Relaxed crystal structures

TlSbP2S6 (P21), relaxed in HSEsol:
{"group": "P2_1", "cell": {"a": 6.523, "b": 7.737, "c": 9.583, "beta": 91.35}, "sites": [["Tl", "2a", 0.1841, 0, 0.0109], ["Sb", "2a", 0.3198, 0.7045, 0.4824], ["P", "2a", 0.1929, 0.2906, 0.3288], ["P", "2a", 0.3002, 0.5035, 0.1946], ["S", "2a", 0.0749, 0.7081, 0.7488], ["S", "2a", 0.0905, 0.6882, 0.23], ["S", "2a", 0.1732, 0.4053, 0.5225], ["S", "2a", 0.331, 0.4166, 0.0044], ["S", "2a", 0.4083, 0.0996, 0.3275], ["S", "2a", 0.4396, 0.0762, 0.6963]]}

Tl3SbS3 (R3m), relaxed in HSEsol:
{"group": "R3m", "cell": {"a": 8.714, "c": 8.766}, "sites": [["Tl", "9b", -0.1307, 0.1307, 0.53], ["Sb", "3a", 0, 0, -0.0407], ["S", "9b", 0.1419, -0.1419, 0.8283]]}

Tl3SbS3 (R3m), relaxed in HSEsol:
{"group": "R3m", "cell": {"a": 9.478, "c": 7.405}, "sites": [["Tl", "9b", 0.1283, -0.1283, 0.436], ["Sb", "3a", 0, 0, -0.0019], ["S", "9b", 0.1297, -0.1297, 0.8412]]}

Sb2S3 (Pnma), relaxed in HSEsol:
{"group": "Pnma", "cell": {"a": 11.449, "b": 3.802, "c": 11.121}, "sites": [["Sb", "4c", 0.531, 0.25, 0.1743], ["Sb", "4c", 0.6474, 0.75, 0.4669], ["S", "4c", 0.6251, 0.75, 0.061], ["S", "4c", 0.704, 0.25, 0.3112], ["S", "4c", 0.4525, 0.75, 0.3776]]}

TlS (I4/mcm), relaxed in HSEsol:
{"group": "I4/mcm", "cell": {"a": 7.748, "c": 6.792}, "sites": [["Tl", "4a", 0, 0, 0.25], ["Tl", "4b", 0, 0.5, 0.25], ["S", "8h", 0.1719, 0.6719, 0]]}
